Relaxed structures: Fd-3m Si(110) on F-43m GaSb(110)

4 cells of Si(110) on 3 of GaSb(110), with [1-10] along [1-1-2]; the film is strained by −2.6% and −2.6% in the plane and +1.7% along its normal. The learned potential PET-MAD placed the film on the substrate, for up to three pairs of terminations. DFT then relaxed up to 6 Å on each side of the interface, with the rest of the substrate held and the rest of the film rigid, and the same atoms of each slab alone.

The interface (Ga33H8Sb33Si96), relaxed in r2SCAN+rVV10:
170
Lattice="4.3202 6.1097 0 -8.6404 6.1097 0 0 0 60.48" pbc="T T F"
Sb -2.166 1.736 6.925
Sb -6.486 7.846 6.925
Sb -2.166 7.846 6.925
Ga -0.007 0.458 7.705
Ga -4.328 6.568 7.705
Ga -0.007 6.568 7.705
Ga -2.155 3.026 9.263
Ga -6.476 9.136 9.263
Ga -2.156 9.136 9.263
Sb -4.317 4.568 9.391
Sb 0.003 4.568 9.391
Sb -4.317 10.677 9.391
Ga 0.003 0.015 11.534
Sb -2.157 1.552 11.498
Ga -4.317 6.124 11.534
Ga 0.003 6.124 11.534
Sb -6.477 7.662 11.498
Sb -2.157 7.662 11.498
Ga -2.16 3.055 13.679
Ga 2.16 3.055 13.679
Sb -4.32 4.582 13.679
Sb 0 4.582 13.679
Ga -2.16 9.165 13.679
Sb -4.32 10.692 13.679
Ga 0 0 15.839
Sb -2.16 1.527 15.839
Ga -4.32 6.11 15.839
Ga 0 6.11 15.839
Sb -6.48 7.637 15.839
Sb -2.16 7.637 15.839
Ga -2.16 3.055 18
Ga 2.16 3.055 18
Sb -4.32 4.582 18
Sb 0 4.582 18
Ga -2.16 9.165 18
Sb -4.32 10.692 18
Ga 0 0 20.16
Sb -2.16 1.527 20.16
Ga -4.32 6.11 20.16
Ga 0 6.11 20.16
Sb -6.48 7.637 20.16
Sb -2.16 7.637 20.16
Ga -2.16 3.055 22.32
Ga 2.16 3.055 22.32
Sb -4.32 4.582 22.32
Sb 0 4.582 22.32
Ga -2.16 9.165 22.32
Sb -4.32 10.692 22.32
Ga -4.349 6.192 24.394
Sb -2.142 7.621 24.437
Sb 2.159 7.61 24.435
Ga -8.619 6.11 24.541
Ga 0.013 6.09 24.456
Sb -6.489 7.698 24.556
Ga -2.254 3.081 26.518
Sb -0.055 4.502 26.535
Sb -4.38 4.602 26.465
Ga -2.204 9.198 26.522
Ga 2.159 3.096 26.795
Sb -4.313 10.712 26.789
Sb 2.214 7.427 28.412
Sb -1.986 7.591 28.576
Ga -3.949 5.844 28.686
Ga 0.036 5.942 28.686
Sb -6.52 7.795 29.123
Ga -4.293 11.44 29.382
Si 0.291 4.845 30.818
Si -1.852 1.691 30.918
Si 0.323 2.53 30.941
Si -6.735 4.777 30.894
Si -2.421 8.582 30.912
Si -4.526 5.517 30.963
Si 2.52 5.478 31.041
Si -4.635 7.838 31.05
Si -3.188 2.464 32.73
Si -0.972 5.499 32.732
Si -1.092 7.813 32.739
Si -3.199 4.77 32.763
Si 1.097 1.725 32.992
Si -7.493 5.509 32.978
Si 3.299 4.779 33.078
Si -5.396 8.597 33.081
Si -2.214 1.753 34.785
Si -0.029 4.793 34.792
Si -4.189 5.486 34.795
Si -2.043 8.557 34.79
Si -0.022 2.481 34.87
Si -6.383 4.763 34.862
Si 2.148 5.56 34.901
Si -4.223 7.79 34.889
Si 1.109 1.721 36.788
Si -3.184 2.464 36.788
Si -3.211 4.776 36.788
Si 3.269 4.776 36.788
Si -7.504 5.519 36.788
Si -1.024 5.519 36.788
Si -1.051 7.831 36.788
Si -5.344 8.574 36.788
Si -2.131 1.721 38.741
Si 0.056 2.464 38.741
Si -6.451 4.776 38.741
Si 0.029 4.776 38.741
Si -4.264 5.519 38.741
Si 2.216 5.519 38.741
Si -4.291 7.831 38.741
Si -2.104 8.574 38.741
Si 1.109 1.721 40.694
Si -3.184 2.464 40.694
Si -3.211 4.776 40.694
Si 3.269 4.776 40.694
Si -7.504 5.519 40.694
Si -1.024 5.519 40.694
Si -1.051 7.831 40.694
Si -5.344 8.574 40.694
Si -2.131 1.721 42.647
Si 0.056 2.464 42.647
Si -6.451 4.776 42.647
Si 0.029 4.776 42.647
Si -4.264 5.519 42.647
Si 2.216 5.519 42.647
Si -4.291 7.831 42.647
Si -2.104 8.574 42.647
Si 1.109 1.721 44.6
Si -3.184 2.464 44.6
Si -3.211 4.776 44.6
Si 3.269 4.776 44.6
Si -7.504 5.519 44.6
Si -1.024 5.519 44.6
Si -1.051 7.831 44.6
Si -5.344 8.574 44.6
Si -2.131 1.721 46.553
Si 0.056 2.464 46.553
Si -6.451 4.776 46.553
Si 0.029 4.776 46.553
Si -4.264 5.519 46.553
Si 2.216 5.519 46.553
Si -4.291 7.831 46.553
Si -2.104 8.574 46.553
Si 1.112 1.723 48.498
Si -3.184 2.469 48.497
Si -3.208 4.778 48.498
Si 3.272 4.778 48.498
Si -7.504 5.523 48.497
Si -1.024 5.523 48.497
Si -1.048 7.833 48.498
Si -5.344 8.578 48.497
Si -2.131 1.73 50.446
Si 0.061 2.47 50.445
Si -6.451 4.784 50.446
Si 0.029 4.784 50.446
Si -4.259 5.525 50.445
Si 2.221 5.525 50.445
Si -4.291 7.839 50.446
Si -2.099 8.58 50.445
Si 1.111 1.73 52.396
Si -3.185 2.476 52.394
Si -3.21 4.785 52.396
Si 3.271 4.785 52.396
Si -7.505 5.531 52.394
Si -1.025 5.531 52.394
Si -1.05 7.84 52.396
Si -5.345 8.586 52.394
H -2.437 1.95 53.576
H 0.363 2.261 53.576
H -6.757 5.004 53.576
H -0.277 5.004 53.576
H -3.957 5.316 53.576
H 2.523 5.316 53.576
H -4.597 8.059 53.576
H -1.797 8.371 53.576

The strained slab of Fd-3m Si(110) alone (H8Si96), relaxed in r2SCAN+rVV10:
104
Lattice="4.3202 6.1097 0 -8.6404 6.1097 0 0 0 36" pbc="T T F"
Si 0.36 2.398 6.51
Si -6.633 5.064 6.506
Si 2.52 5.453 6.51
Si -4.473 8.119 6.507
Si -1.619 1.526 7.312
Si 0.541 4.58 7.312
Si -4.636 5.963 7.312
Si -2.475 9.018 7.312
Si 1.007 1.665 8.708
Si 3.167 4.72 8.708
Si -7.541 5.417 8.707
Si -5.381 8.472 8.708
Si -3.154 2.521 8.764
Si -3.192 4.839 8.764
Si -0.994 5.576 8.764
Si -1.032 7.894 8.765
Si -2.137 1.733 10.743
Si 0.06 2.463 10.71
Si -6.474 4.791 10.711
Si 0.023 4.788 10.743
Si -4.27 5.532 10.745
Si 2.22 5.517 10.71
Si -4.314 7.846 10.711
Si -2.11 8.587 10.745
Si 1.1 1.728 12.69
Si -3.193 2.471 12.69
Si -3.22 4.782 12.69
Si 3.26 4.782 12.69
Si -7.513 5.526 12.69
Si -1.033 5.526 12.69
Si -1.06 7.837 12.69
Si -5.353 8.581 12.69
Si -2.14 1.728 14.643
Si 0.047 2.471 14.643
Si -6.46 4.782 14.643
Si 0.02 4.782 14.643
Si -4.273 5.526 14.643
Si 2.207 5.526 14.643
Si -4.3 7.837 14.643
Si -2.113 8.581 14.643
Si 1.1 1.728 16.596
Si -3.193 2.471 16.596
Si -3.22 4.782 16.596
Si 3.26 4.782 16.596
Si -7.513 5.526 16.596
Si -1.033 5.526 16.596
Si -1.06 7.837 16.596
Si -5.353 8.581 16.596
Si -2.14 1.728 18.549
Si 0.047 2.471 18.549
Si -6.46 4.782 18.549
Si 0.02 4.782 18.549
Si -4.273 5.526 18.549
Si 2.207 5.526 18.549
Si -4.3 7.837 18.549
Si -2.113 8.581 18.549
Si 1.1 1.728 20.502
Si -3.193 2.471 20.502
Si -3.22 4.782 20.502
Si 3.26 4.782 20.502
Si -7.513 5.526 20.502
Si -1.033 5.526 20.502
Si -1.06 7.837 20.502
Si -5.353 8.581 20.502
Si -2.14 1.728 22.455
Si 0.047 2.471 22.455
Si -6.46 4.782 22.455
Si 0.02 4.782 22.455
Si -4.273 5.526 22.455
Si 2.207 5.526 22.455
Si -4.3 7.837 22.455
Si -2.113 8.581 22.455
Si 1.103 1.73 24.4
Si -3.193 2.475 24.399
Si -3.217 4.785 24.4
Si 3.263 4.785 24.4
Si -7.513 5.53 24.399
Si -1.033 5.53 24.399
Si -1.057 7.84 24.4
Si -5.353 8.585 24.399
Si -2.14 1.736 26.348
Si 0.052 2.477 26.347
Si -6.46 4.791 26.348
Si 0.02 4.791 26.348
Si -4.268 5.532 26.347
Si 2.212 5.532 26.347
Si -4.3 7.846 26.348
Si -2.108 8.586 26.347
Si 1.101 1.737 28.299
Si -3.194 2.482 28.297
Si -3.219 4.792 28.299
Si 3.261 4.792 28.299
Si -7.514 5.537 28.297
Si -1.034 5.537 28.297
Si -1.059 7.847 28.299
Si -5.354 8.592 28.297
H -2.446 1.956 29.478
H 0.354 2.268 29.478
H -6.766 5.011 29.478
H -0.286 5.011 29.478
H -3.966 5.322 29.478
H 2.514 5.322 29.478
H -4.606 8.066 29.478
H -1.806 8.377 29.478
